Relaxed structures: amorphous Ge22Si6Te43.9Se28.1

A learned potential made each cell by melting and quenching, and set its density. DFT then relaxed only the atoms.

A cell of the glass (Ge18Se23Si5Te36), relaxed in r2SCAN-D3:
82
Lattice="14.0676 0 0 0 14.0676 0 0 0 14.0676" pbc="T T T"
Se 5.421 1.82 0.163
Te 3.439 5.5 0.316
Te 7.274 5.301 0.376
Te 3.414 12.598 0.442
Te 13.938 8.817 0.517
Te 7.405 12.856 0.72
Se 8.506 9.181 0.758
Te 13.489 4.796 0.993
Te 3.732 9.953 0.98
Ge 10.804 12.526 1.452
Se 1.976 1.687 1.7
Se 11.817 8.39 1.79
Te 8.897 2.348 2.509
Te 1.652 8.272 2.578
Ge 10.937 0.641 2.742
Ge 0.486 3.177 2.78
Te 13.147 12.089 2.817
Si 8.457 8.54 2.937
Se 9.285 6.468 3.482
Ge 11.862 10.035 3.573
Se 6.092 4.377 3.695
Se 6.326 8.299 3.726
Se 9.467 10.322 3.989
Te 13.64 6.785 4.132
Te 12.719 2.022 4.18
Se 6.163 0.44 4.256
Se 2.186 3.813 4.37
Si 7.168 6.276 4.397
Si 8.277 1.235 4.709
Te 2.65 14.024 4.986
Te 10.13 13.695 5.104
Te 2.998 11.332 5.249
Se 3.37 7.475 5.439
Ge 1.633 5.831 5.493
Te 13.138 9.101 5.73
Ge 6.381 3.839 6.002
Si 4.829 0.652 6.096
Se 8.289 2.54 6.56
Se 6.989 6.039 6.659
Te 13.396 12.208 6.74
Se 4.45 2.787 6.923
Te 9.744 8.49 6.917
Ge 1.767 11.517 7.537
Te 12.042 2.799 7.632
Te 10.93 5.94 7.632
Se 1.484 5.565 7.828
Ge 2.927 7.52 7.813
Te 0.545 1.759 7.958
Te 5.43 13.127 7.964
Te 7.849 10.095 8.15
Te 1.429 9.325 8.942
Se 4.992 7.3 8.969
Se 10.313 13.193 9.117
Te 2.931 13.393 9.073
Se 11.422 9.559 9.162
Ge 12.662 12.686 9.206
Si 9.71 11.027 9.588
Se 13.999 0.434 10.032
Ge 10.744 5.395 10.172
Te 11.601 2.966 10.359
Se 8.42 5.236 10.681
Te 5.208 3.392 10.788
Te 13.021 10.783 10.906
Se 7.386 0.24 11.248
Te 8.372 7.741 11.179
Te 4.12 6.836 11.35
Te 5.311 10.871 11.271
Te 0.433 6.494 11.377
Ge 4.929 0.857 11.832
Se 9.304 10.854 11.866
Te 11.831 6.909 12.047
Se 1.604 2.622 12.134
Ge 7.336 12.18 12.298
Ge 4.994 8.848 12.869
Te 11.51 13.522 13.086
Ge 1.245 4.75 13.167
Ge 5.297 4.018 13.261
Ge 7.159 7.705 13.497
Te 0.625 12.805 13.471
Ge 7.926 1.254 13.789
Ge 0.613 1.307 13.861
Te 12.156 2.039 13.99

A cell of the glass (Ge18Se23Si5Te36), relaxed in r2SCAN-D3:
82
Lattice="14.0676 0 0 0 14.0676 0 0 0 14.0676" pbc="T T T"
Te 2.256 3.44 0.19
Ge 10.883 13.519 0.425
Te 5.138 8.644 0.513
Se 1.58 11.095 0.452
Se 9.614 7.824 0.566
Si 2.989 12.872 0.567
Se 13.134 0.317 0.745
Te 11.25 3.956 0.662
Ge 9.201 10.207 1.033
Se 5.846 1.474 1.412
Te 5.181 12.133 1.6
Te 5.874 3.981 2.013
Se 13.232 7.696 1.975
Se 2.232 0.32 2.101
Si 11 7.737 2.365
Te 3.242 3.988 2.744
Te 9.734 13.672 2.69
Ge 7.73 9.739 3.137
Ge 12.33 0.359 3.319
Te 6.447 7.434 3.383
Ge 3.899 13.386 3.507
Se 10.316 5.897 3.567
Ge 0.258 9.152 3.72
Te 10.404 9.771 3.73
Se 13.036 12.154 3.928
Se 2.376 7.918 4.147
Te 14.022 4.72 4.685
Te 5.308 1.057 4.757
Se 2.909 11.673 4.839
Ge 0.818 12.785 5.214
Ge 11.891 6.017 5.33
Te 6.645 10.889 5.262
Te 0.901 1.29 5.355
Te 7.312 4.431 5.818
Ge 1.707 6.351 5.752
Ge 6.993 7.044 5.876
Te 12.713 8.489 6.039
Te 8.979 11.86 6.301
Te 3.37 4.439 6.515
Te 8.593 0.448 6.69
Se 8.972 8.028 6.818
Se 11.054 4.671 7.094
Te 4.419 13.892 7.114
Se 5.314 7.758 7.481
Se 0.306 12.352 7.526
Si 0.196 0.556 7.671
Te 0.63 7.659 7.742
Si 4.851 5.663 8.182
Ge 9.59 6.203 8.19
Se 12.214 1.363 8.317
Te 7.315 4.553 8.566
Te 5.196 1.618 9.102
Te 5.043 11.635 9.111
Se 1.533 1.515 9.25
Te 8.496 0.39 9.481
Se 13.861 4.632 9.518
Si 13.582 2.422 9.839
Te 10.575 12.55 9.802
Se 3.544 5.521 10.025
Se 10.822 7.223 9.968
Te 8.912 10.448 9.95
Te 13.22 9.853 10.703
Ge 6.074 13.612 10.681
Se 10.296 3.661 10.776
Ge 11.996 5.324 10.852
Te 0.501 12.214 10.954
Te 3.76 10.2 11.109
Te 7.19 6.964 11.466
Te 0.746 7.864 11.778
Ge 5.076 5.545 11.88
Se 13.372 1.745 11.982
Te 6.064 3.112 12.122
Ge 5.87 9.147 12.149
Te 7.787 10.897 12.506
Se 3.339 13.986 12.639
Ge 11.193 2.513 12.669
Se 9.623 0.735 12.903
Te 12.896 6.035 13.189
Ge 13.837 12.328 13.519
Te 11.533 11.102 13.649
Ge 4.312 1.896 13.661
Te 3.593 6.471 13.835

A cell of the glass (Ge18Se23Si5Te36), relaxed in r2SCAN-D3:
82
Lattice="14.0676 0 0 0 14.0676 0 0 0 14.0676" pbc="T T T"
Se 3.785 1.292 0.531
Te 0.271 3.542 0.613
Te 1.73 11.668 0.669
Se 4.716 7.485 0.896
Te 7.641 13.92 1.245
Te 11.511 0.507 1.41
Ge 10.287 7.946 1.58
Ge 7.126 10.652 1.579
Se 8.455 6.39 1.748
Te 9.738 10.413 2.107
Te 6.633 7.982 2.527
Se 13.962 8.188 2.684
Ge 3.632 1.078 2.902
Te 2.658 5.135 2.975
Te 11.868 6.966 3.418
Se 6.158 3.7 3.741
Te 1.416 14.04 3.768
Te 13.763 2.077 3.885
Si 3.958 3.197 3.93
Te 2.796 10.369 3.868
Te 5.527 13.721 3.966
Se 12.893 11.794 4.072
Se 10.207 3.376 4.248
Ge 0.237 9.926 4.277
Te 9.499 13.175 4.303
Ge 6.715 1.763 5.036
Ge 9.142 1.47 5.271
Te 2.711 6.298 5.439
Te 8.618 6.575 5.657
Se 6.772 10.332 5.666
Se 10.632 9.78 6.036
Te 0.085 6.107 6.244
Te 3.299 2.397 6.277
Ge 11.036 3.74 6.463
Ge 2.583 10.162 6.468
Ge 10.531 12.11 6.469
Te 13.677 3.267 6.563
Ge 8.492 8.96 6.604
Se 0.309 9.31 6.608
Te 13.056 12.838 6.588
Se 3.172 12.444 7.021
Te 5.81 2.364 7.382
Te 10.715 6.07 7.546
Se 3.898 8.621 7.678
Te 9.877 1.815 7.764
Ge 5.795 10.066 7.853
Te 8.899 12.691 8.424
Te 4.813 12.203 8.936
Te 7.704 8.901 9.104
Se 12.3 4.236 9.39
Te 12.697 14.028 9.513
Te 1.707 2.288 9.613
Se 1.65 6.293 9.676
Se 11.616 9.954 9.665
Se 1.35 10.692 9.925
Ge 10.913 12.142 10.012
Se 7.222 3.631 10.362
Ge 0.289 4.433 10.472
Ge 0.468 12.64 10.824
Ge 13.622 9.381 11.108
Te 2.353 0.32 11.349
Se 4.068 8.413 11.399
Se 6.162 0.344 11.649
Si 2.733 6.571 11.676
Se 9.817 1.639 11.875
Si 7.602 2.105 12.006
Si 6.28 4.634 12.199
Se 7.28 6.644 12.185
Te 10.203 11.82 12.479
Te 3.811 4.484 12.604
Se 11.327 5.605 12.648
Ge 13.701 5.152 12.778
Si 5.703 8.071 12.982
Te 7.207 10.063 12.966
Te 13.485 11.536 13.077
Te 11.117 8.055 13.179
Te 1.068 7.215 13.473
Ge 9.713 0.039 13.648
Te 4.224 11.457 13.552
Te 13.608 1.058 13.773
Se 7.066 3.281 13.878
Ge 5.425 13.815 13.853

A cell of the glass (Ge18Se23Si5Te36), relaxed in r2SCAN-D3:
82
Lattice="14.0676 0 0 0 14.0676 0 0 0 14.0676" pbc="T T T"
Ge 13.546 8.455 0.503
Ge 5.051 9.355 0.536
Se 1.207 10.077 0.811
Te 2.722 13.698 0.828
Se 0.512 6.345 0.937
Te 5.393 6.819 1.033
Se 11.568 9.013 1.647
Te 8.006 6.374 1.846
Te 8.133 10.248 2.143
Se 14.043 3.057 2.206
Ge 7.892 0.107 2.293
Te 8.1 2.658 2.322
Se 4.201 10.517 2.456
Ge 13.556 5.303 2.808
Te 0.868 13.186 2.887
Te 10.927 5.165 3.003
Te 3.86 4.23 3.298
Si 6.141 11.345 3.276
Te 9.957 12.722 3.298
Se 5.898 13.607 3.414
Te 10.92 1.025 4.441
Ge 7.253 5.596 4.421
Ge 1.955 9.392 4.716
Te 2.916 1.975 4.837
Te 13.356 9.8 4.771
Te 2.453 12.14 4.85
Te 7.613 3.055 5.061
Te 0.66 5.862 5.073
Te 4.71 6.072 5.084
Ge 10.746 6.148 5.37
Se 6.606 10.585 5.358
Ge 8.669 11.851 5.605
Ge 12.801 7.501 5.759
Te 12.874 13.724 5.788
Se 8.603 6.987 5.931
Se 11.283 4.284 6.771
Te 10.181 10.097 6.787
Te 2.921 3.197 7.244
Te 8.687 13.786 7.214
Te 3.145 9.023 7.324
Se 4.913 13.728 7.392
Ge 11.838 12.059 7.536
Te 0.17 11.181 8.098
Te 12.653 7.775 8.349
Ge 4.679 1.734 8.524
Te 2.1 6.719 8.451
Se 6.819 2.913 8.607
Si 11.606 5.501 8.655
Se 6.366 10.558 8.779
Ge 8.622 11.686 9.035
Te 4.544 5.571 9.066
Te 0.33 0.971 9.28
Si 5.407 12.51 9.273
Se 11.372 12.722 9.792
Se 13.005 4.348 10.032
Se 9.762 5.695 10.021
Si 13.652 12.73 10.004
Se 10.248 1.942 10.262
Te 2.95 9.513 10.302
Ge 7.882 2.026 10.559
Te 3.32 12.235 10.65
Se 4.148 1.231 10.837
Te 7.245 13.523 10.815
Si 10.959 4.008 10.993
Ge 1.779 1.493 11.305
Te 5.035 6.372 11.731
Se 0.141 11.927 12.061
Se 12.727 8.445 12.343
Te 1.526 3.772 12.57
Te 7.65 3.32 12.84
Se 6.077 10.572 12.833
Se 10.102 11.163 12.78
Te 4.948 3.922 12.977
Ge 0.98 13.956 13.013
Te 8.701 7.407 13.061
Te 2.77 8.732 13.31
Te 11.136 4.243 13.501
Ge 10.654 8.921 13.464
Se 12.931 0.762 13.607
Ge 8.041 11.399 13.895
Ge 13.446 3.043 13.952
Se 7.77 13.772 14.053

A cell of the glass (Ge18Se23Si5Te36), relaxed in r2SCAN-D3:
82
Lattice="14.0676 0 0 0 14.0676 0 0 0 14.0676" pbc="T T T"
Se 13.37 9.188 0.102
Ge 7.818 9.521 0.142
Se 5.57 9.006 0.779
Te 4.788 5.009 1.141
Te 12.695 5.484 1.197
Ge 0.144 0.304 1.297
Se 11.847 1.197 1.261
Te 8.57 6.148 1.598
Te 3.635 13.636 1.689
Te 0.57 3.734 2.022
Ge 6.131 7.058 2.038
Ge 13.697 7.747 1.979
Te 9.89 12.319 1.957
Te 9.428 9.527 2.243
Te 6.797 13.046 2.177
Se 2.02 7.617 2.253
Se 13.855 12.015 2.446
Ge 2.638 5.289 2.555
Te 2.311 11.387 2.692
Te 7.947 3.912 3.126
Te 3.178 1.71 3.432
Te 12.566 8.713 4.11
Te 6.237 7.488 4.647
Te 6.676 11.631 4.585
Te 10.795 12.363 4.741
Te 5.584 1.681 4.768
Te 11.86 2.88 4.935
Se 3.096 4.97 4.853
Ge 12.279 6.138 4.892
Ge 1.098 6.449 4.944
Te 4.596 9.605 4.884
Ge 13.598 12.007 4.985
Ge 9.55 4.15 5.208
Se 0.339 0.256 5.329
Se 9.893 6.44 5.508
Se 1.921 8.666 5.834
Ge 10.77 0.704 5.918
Te 5.173 13.457 6.229
Se 8.469 0.826 6.513
Ge 8.617 3.118 7.231
Te 13.738 5.86 7.3
Te 8.966 9.134 7.447
Si 13.932 0.319 7.537
Se 6.359 3.892 7.509
Ge 0.918 8.058 7.908
Se 11.751 13.808 7.883
Se 13.36 9.798 8.163
Se 0.521 2.373 8.296
Te 4.285 11.146 8.583
Te 4.959 8.463 8.813
Se 0.995 13.036 9.011
Te 8.507 11.407 9.072
Te 10.204 7.485 9.234
Te 10.186 3.295 9.252
Te 6.858 5.647 9.284
Te 4.112 1.622 9.66
Si 1.658 1.035 9.758
Ge 2.6 7.958 9.776
Si 12.216 8.889 9.902
Ge 9.047 0.992 10.178
Te 5.753 11.908 10.817
Te 2.575 5.576 10.873
Se 13.124 7.083 10.98
Se 11.784 10.729 11.181
Ge 9.43 10.411 11.332
Te 1.87 9.816 11.438
Te 6.326 4.399 11.668
Se 10.693 0.107 11.797
Ge 0.818 1.308 12.02
Ge 8.144 2.532 11.962
Se 13.142 2.94 12.131
Ge 4.289 0.956 12.198
Te 8.678 8.071 12.159
Se 3.798 12.686 12.344
Si 0.457 8.058 12.535
Te 0.153 13.103 13.009
Si 11.418 1.799 13.149
Se 1.884 6.388 13.201
Te 8.29 11.922 13.169
Se 2.612 2.24 13.323
Se 9.831 3.421 13.442
Te 6.352 1.448 13.729

A cell of the glass (Ge18Se23Si5Te36), relaxed in r2SCAN-D3:
82
Lattice="14.0676 0 0 0 14.0676 0 0 0 14.0676" pbc="T T T"
Te 3.209 4.271 0
Te 9.571 13.909 0.011
Te 2.074 0.233 0.327
Se 4.35 10.515 0.486
Te 12.359 11.247 0.496
Te 8.462 10.175 0.708
Ge 6.133 8.978 0.931
Se 13.955 6.274 1.251
Ge 9.764 4.118 1.51
Ge 9.648 7.953 1.459
Ge 2.134 2.505 1.586
Se 6.204 0.806 1.968
Si 8.391 0.26 2.199
Se 13.878 2.746 2.227
Te 8.029 6.313 2.613
Se 1.653 8.659 2.59
Te 14.066 11.513 2.76
Si 13.827 4.861 3.02
Te 11.454 8.896 3.045
Te 5.009 4.531 3.34
Te 9.477 2.189 3.437
Te 5.873 8.251 3.401
Te 12.765 13.799 3.504
Ge 3.552 9.669 3.733
Te 8.503 12.215 3.672
Te 3.357 2.386 3.88
Ge 6.486 2.314 3.983
Te 2.773 12.207 4.138
Se 11.825 4.915 4.152
Se 1.458 5.3 4.46
Ge 1.165 7.646 4.685
Si 11.606 7.116 4.76
Te 11.539 12.721 5.702
Se 13.263 8.176 5.939
Te 8.166 13.664 6.033
Se 13.383 2.351 6.132
Se 9.699 6.982 6.054
Te 3.054 8.569 6.151
Te 5.466 0.202 6.356
Te 3.916 12.023 6.694
Se 13.591 12.609 7.215
Se 9.819 3.425 7.299
Te 6.188 3.971 7.546
Te 9.775 9.911 7.458
Si 12.056 3.223 7.756
Si 10.338 5.608 7.771
Ge 13.883 0.797 7.866
Se 12.565 5.408 8.18
Te 2.274 0.944 8.749
Te 9.448 12.253 8.874
Te 5.747 8.154 9.032
Ge 8.371 8.519 9.161
Ge 4.583 5.323 9.265
Se 14.044 9.343 9.318
Se 12.333 1.725 9.451
Te 2.135 3.577 9.488
Te 2.053 7.848 9.469
Se 9.222 6.318 9.609
Ge 6.607 2.779 9.801
Te 5.632 0.349 9.993
Se 8.835 2.028 10.737
Te 2.938 11.784 10.992
Te 13.078 12.835 11.018
Ge 0.527 10.775 11.132
Se 5.733 4.407 11.248
Te 10.687 11.509 11.228
Se 8.358 9.464 11.375
Ge 6.083 8.724 11.572
Se 13.83 5.26 11.691
Ge 1.507 3.629 12.149
Ge 9.606 4.321 12.161
Te 2.484 7.635 12.187
Ge 3.995 9.824 12.294
Te 0.359 1.342 12.591
Te 5.456 0.677 12.72
Ge 7.916 1.478 12.91
Te 10.601 7.13 13.174
Se 6.13 7.155 13.419
Te 0.024 9.464 13.351
Se 11.423 3.216 13.721
Ge 12.504 5.375 13.66
Se 7.847 3.681 13.951
